Relaxed surfaces of SnV2O6 (P-31m)

Miller indices refer to the conventional cell with roughly a = 5.0 Å, c = 4.5 Å. A slab's termination, or an adsorbate's site, needn't be the most stable one. Unless it was free, the lattice is the bulk crystal's, which may come from another functional.

A (0001) slab (36 O, 6 Sn and 12 V atoms, net moment 8 μB), relaxed in r2SCAN with the first 18 atoms held:
54
Lattice="4.8647 0 0 0 8.4561 0 0 0 27.0066" pbc="T T F"
O 4.009 1.472 11.824
O 1.577 2.756 11.824
O 1.577 5.7 11.824
O 4.009 6.984 11.824
O 1.643 0 11.893
O 4.076 4.228 11.893
V 2.381 1.472 12.911
V 4.814 2.756 12.911
V 4.814 5.7 12.911
V 2.381 6.984 12.911
O 3.119 0 13.929
O 0.687 4.228 13.929
O 0.754 1.472 13.998
O 3.186 2.756 13.998
O 3.186 5.7 13.998
O 0.754 6.984 13.998
Sn 4.763 0 15.183
Sn 2.331 4.228 15.183
O 1.857 0 7.368
O 4.023 1.593 7.407
O 1.591 2.635 7.407
O 4.29 4.228 7.368
O 1.591 5.821 7.407
O 4.023 6.863 7.407
V 2.358 1.417 8.302
V 4.79 2.811 8.302
V 4.79 5.645 8.302
V 2.358 7.039 8.302
O 3.216 0 9.429
O 0.784 4.228 9.429
O 0.908 1.46 9.451
O 3.341 2.768 9.451
O 3.341 5.688 9.451
O 0.908 6.996 9.451
Sn 4.855 0 10.629
Sn 2.422 4.228 10.629
O 3.921 1.462 16.391
O 1.489 2.766 16.391
O 1.489 5.69 16.391
O 3.921 6.994 16.391
O 1.526 0 16.45
O 3.958 4.228 16.45
V 2.268 1.47 17.464
V 4.7 2.758 17.464
V 4.7 5.698 17.464
V 2.268 6.986 17.464
O 2.988 0 18.478
O 0.556 4.228 18.478
O 0.697 1.523 18.596
O 3.129 2.705 18.596
O 3.129 5.751 18.596
O 0.697 6.933 18.596
Sn 4.652 0 19.736
Sn 2.22 4.228 19.736

A (0001) slab (36 O, 6 Sn and 12 V atoms, net moment 8 μB), relaxed in r2SCAN:
54
Lattice="4.8647 0 0 0 8.4561 0 0 0 28.1911" pbc="T T F"
Sn 2.436 4.228 7.358
O 3.865 1.62 8.403
O 3.865 6.836 8.403
O 1.736 0 8.504
O 1.523 2.725 8.558
O 4.155 4.228 8.576
O 1.523 5.731 8.558
V 2.484 1.393 9.32
V 2.484 7.063 9.32
V 4.77 2.778 9.707
V 4.77 5.679 9.707
O 3.109 0 10.531
O 0.708 1.452 10.577
O 3.164 2.742 10.635
O 3.164 5.714 10.635
O 0.708 7.004 10.577
O 0.637 4.228 10.705
Sn 4.75 0 11.811
Sn 2.343 4.228 11.847
O 3.906 1.468 13.001
O 1.474 2.746 13.008
O 1.474 5.71 13.008
O 3.906 6.988 13.001
O 1.534 0 13.066
O 3.971 4.228 13.092
V 2.28 1.463 14.096
V 4.712 2.748 14.096
V 4.712 5.708 14.096
V 2.28 6.993 14.096
O 3.025 0 15.125
O 0.589 4.228 15.099
O 0.653 1.468 15.19
O 3.085 2.746 15.183
O 3.085 5.71 15.183
O 0.653 6.988 15.19
Sn 2.217 4.228 16.344
Sn 4.674 0 16.38
O 3.922 4.228 17.486
O 3.851 1.452 17.615
O 1.395 2.742 17.556
O 1.395 5.714 17.556
O 3.851 7.004 17.615
O 1.45 0 17.66
V 4.654 2.778 18.484
V 4.654 5.679 18.484
V 2.076 1.393 18.871
V 2.076 7.063 18.871
O 3.037 2.725 19.634
O 0.404 4.228 19.615
O 3.037 5.731 19.634
O 2.824 0 19.687
O 0.694 1.62 19.788
O 0.694 6.836 19.788
Sn 2.123 4.228 20.833

A (10-12) slab (72 O, 12 Sn and 24 V atoms, net moment 16 μB), relaxed in r2SCAN:
108
Lattice="9.6573 0 0 0.0248 9.7555 0 0 0 26.3643" pbc="T T F"
O 8.431 1.913 6.85
O 8.443 6.791 6.85
O 1.484 3.017 7.164
O 1.497 7.895 7.164
V 9.497 2.65 7.787
V 9.51 7.528 7.787
O 3.004 0.98 8.004
O 3.016 5.858 8.004
Sn 5.917 2.454 8.17
Sn 5.929 7.331 8.17
V 2.433 2.452 8.544
O 3.936 3.37 8.495
O 8.823 4.043 8.511
V 2.445 7.33 8.544
O 3.949 8.248 8.495
O 8.836 8.92 8.511
O 0.544 1.656 9.079
O 0.557 6.534 9.079
O 5.35 0.654 9.244
O 5.362 5.531 9.244
V 3.524 0.062 9.675
O 1.868 4.033 9.732
V 3.537 4.94 9.675
O 1.88 8.911 9.732
O 6.563 3.248 10.02
O 6.576 8.125 10.02
Sn 0.024 4.851 10.204
Sn 0.036 9.728 10.204
O 2.994 1.598 10.396
O 3.006 6.475 10.396
O 7.789 0.861 10.496
O 7.802 5.739 10.496
V 6.06 0.03 10.839
V 6.072 4.908 10.839
O 4.272 4.092 11.127
O 4.284 8.97 11.127
O 9.091 3.168 11.246
O 9.103 8.046 11.246
V 7.332 2.366 11.53
V 7.345 7.244 11.53
O 5.56 1.547 11.82
O 5.573 6.425 11.82
O 0.674 0.809 11.955
O 0.687 5.687 11.955
Sn 3.72 2.421 12.217
Sn 3.732 7.299 12.217
O 6.769 4.011 12.392
O 6.781 8.889 12.392
O 1.868 3.261 12.532
O 1.88 8.139 12.532
V 0.126 2.449 12.836
V 0.139 7.327 12.836
O 8.014 1.646 13.129
O 8.026 6.524 13.129
O 3.155 0.725 13.235
O 3.167 5.603 13.235
V 1.397 4.799 13.528
V 1.41 9.677 13.528
O 9.313 3.988 13.832
O 9.325 8.866 13.832
O 4.412 3.238 13.972
O 4.425 8.116 13.972
Sn 7.461 4.828 14.148
Sn 7.473 9.705 14.148
O 0.837 1.562 14.409
O 0.85 6.44 14.409
O 5.608 0.824 14.544
O 5.62 5.702 14.544
V 3.836 0.005 14.835
V 3.848 4.883 14.835
O 2.09 4.081 15.118
O 2.102 8.959 15.118
O 6.909 3.157 15.237
O 6.921 8.034 15.237
V 5.109 2.341 15.526
V 5.121 7.219 15.526
O 3.379 1.51 15.868
O 3.392 6.387 15.868
O 8.174 0.774 15.968
O 8.187 5.651 15.968
Sn 1.5 2.398 16.161
Sn 1.512 7.276 16.161
O 4.618 4.001 16.344
O 4.63 8.879 16.344
O 9.313 3.216 16.632
O 9.326 8.094 16.632
V 7.644 2.309 16.689
V 7.657 7.187 16.689
O 5.819 1.718 17.12
O 5.831 6.595 17.12
O 0.967 0.715 17.285
O 0.979 5.593 17.285
V 8.748 4.796 17.821
V 8.76 9.674 17.821
O 2.358 3.206 17.853
O 7.245 3.879 17.869
O 2.37 8.084 17.853
O 7.257 8.756 17.869
Sn 5.264 4.795 18.194
Sn 5.276 9.673 18.194
O 8.164 1.391 18.361
O 8.177 6.269 18.361
V 1.684 4.599 18.577
V 1.696 9.477 18.577
O 0.039 4.232 19.201
O 0.052 9.11 19.201
O 2.738 0.458 19.515
O 2.75 5.336 19.515

A (10-11) slab (24 O, 4 Sn and 8 V atoms, net moment 8 μB), relaxed in r2SCAN:
36
Lattice="4.8647 0 0 -2.5341 6.2066 0 0 0 26.2678" pbc="T T F"
O 1.34 5.977 7.296
O 3.222 2.386 7.589
V 2.553 0.871 8.086
O -0.935 5.24 8.094
O 0.799 1.484 8.469
Sn -0.173 3.363 8.635
V 2.294 5.921 8.723
O 1.575 4.175 9.246
O 3.242 0.617 9.689
O -0.974 3.176 10.448
O -1.846 5.73 10.663
V 2.278 4.071 11.1
O 1.463 2.344 11.286
Sn 2.279 0.466 11.577
O 0.661 4.834 11.817
V -0.095 3.137 12.143
O 3.967 1.324 12.442
O 3.101 3.905 12.801
O 1.458 0.313 13.467
O 0.592 2.895 13.826
V -0.21 1.082 14.125
O 1.364 5.591 14.451
Sn 2.281 3.752 14.69
O 3.096 1.875 14.982
V 2.282 0.148 15.168
O -0.994 4.695 15.605
O 0.669 1.043 15.819
O 1.317 3.601 16.579
O 2.984 0.044 17.022
V -0.269 4.504 17.545
Sn -0.133 0.856 17.632
O -1.104 2.734 17.799
V 2.007 3.347 18.182
O -1.905 5.185 18.174
O 1.337 1.832 18.679
O 0.686 4.448 18.972

A (11-22) slab (84 O, 14 Sn and 28 V atoms, net moment 20 μB), relaxed in r2SCAN:
126
Lattice="8.4561 0 0 0 13.1651 0 0 0 25.0966" pbc="T T F"
O 4.228 0.984 6.846
O 4.228 7.566 6.846
O 1.748 0.174 7.355
O 6.708 0.174 7.355
O 1.748 6.756 7.355
O 6.708 6.756 7.355
Sn 4.228 5.041 7.487
Sn 4.228 11.623 7.487
O 1.498 2.872 7.662
O 6.959 2.872 7.662
O 1.498 9.454 7.662
O 6.959 9.454 7.662
V 2.818 1.795 7.778
V 5.638 1.795 7.778
V 2.818 8.378 7.778
V 5.638 8.378 7.778
O 4.228 2.961 8.069
O 4.228 9.544 8.069
O 0 5.079 8.823
O 0 11.662 8.823
V 1.407 6.338 8.94
V 7.049 6.338 8.94
V 1.407 12.92 8.94
V 7.049 12.92 8.94
O 2.756 5.054 9.049
O 5.7 5.054 9.049
O 2.756 11.636 9.049
O 5.7 11.636 9.049
Sn 0 3.043 9.147
Sn 0 9.625 9.147
O 0 1 9.368
O 2.792 1.128 9.44
O 5.664 1.128 9.44
O 0 7.582 9.368
O 2.792 7.71 9.44
O 5.664 7.71 9.44
O 1.434 3.248 10.657
O 7.022 3.248 10.657
O 4.228 3.377 10.69
O 1.434 9.83 10.657
O 7.022 9.83 10.657
O 4.228 9.96 10.69
V 2.743 4.633 10.908
V 5.713 4.633 10.908
V 2.743 11.216 10.908
V 5.713 11.216 10.908
Sn 4.228 1.313 10.953
Sn 4.228 7.896 10.953
O 1.473 5.895 11.07
O 6.983 5.895 11.07
O 1.473 12.478 11.07
O 6.983 12.478 11.07
O 4.228 5.856 11.158
O 4.228 12.438 11.158
O 2.732 1.49 12.33
O 5.724 1.49 12.33
O 0 1.553 12.275
O 0 8.135 12.275
O 2.732 8.073 12.33
O 5.724 8.073 12.33
V 1.393 2.834 12.548
V 7.063 2.834 12.548
Sn 0 6.125 12.548
V 1.393 9.417 12.548
V 7.063 9.417 12.548
Sn 0 12.708 12.548
O 0 4.116 12.821
O 2.732 4.178 12.767
O 5.724 4.178 12.767
O 0 10.698 12.821
O 2.732 10.761 12.767
O 5.724 10.761 12.767
O 4.228 6.395 13.939
O 4.228 12.978 13.939
O 1.473 6.355 14.026
O 6.983 6.355 14.026
O 1.473 12.938 14.026
O 6.983 12.938 14.026
Sn 4.228 4.355 14.144
Sn 4.228 10.938 14.144
V 2.743 1.035 14.189
V 5.713 1.035 14.189
V 2.743 7.618 14.189
V 5.713 7.618 14.189
O 4.228 2.291 14.407
O 1.434 2.421 14.44
O 7.022 2.421 14.44
O 4.228 8.874 14.407
O 1.434 9.003 14.44
O 7.022 9.003 14.44
O 2.792 4.54 15.657
O 5.664 4.54 15.657
O 0 4.668 15.728
O 2.792 11.123 15.657
O 5.664 11.123 15.657
O 0 11.251 15.728
Sn 0 2.625 15.95
Sn 0 9.208 15.95
O 2.756 0.614 16.048
O 5.7 0.614 16.048
O 2.756 7.197 16.048
O 5.7 7.197 16.048
V 1.407 5.913 16.157
V 7.049 5.913 16.157
V 1.407 12.496 16.157
V 7.049 12.496 16.157
O 0 0.589 16.273
O 0 7.171 16.273
O 4.228 2.707 17.028
O 4.228 9.289 17.028
V 2.818 3.873 17.319
V 5.638 3.873 17.319
V 2.818 10.455 17.319
V 5.638 10.455 17.319
O 1.498 2.797 17.435
O 6.959 2.797 17.435
O 1.498 9.379 17.435
O 6.959 9.379 17.435
Sn 4.228 0.627 17.609
Sn 4.228 7.21 17.609
O 1.748 5.494 17.742
O 6.708 5.494 17.742
O 1.748 12.077 17.742
O 6.708 12.077 17.742
O 4.228 4.684 18.25
O 4.228 11.267 18.25
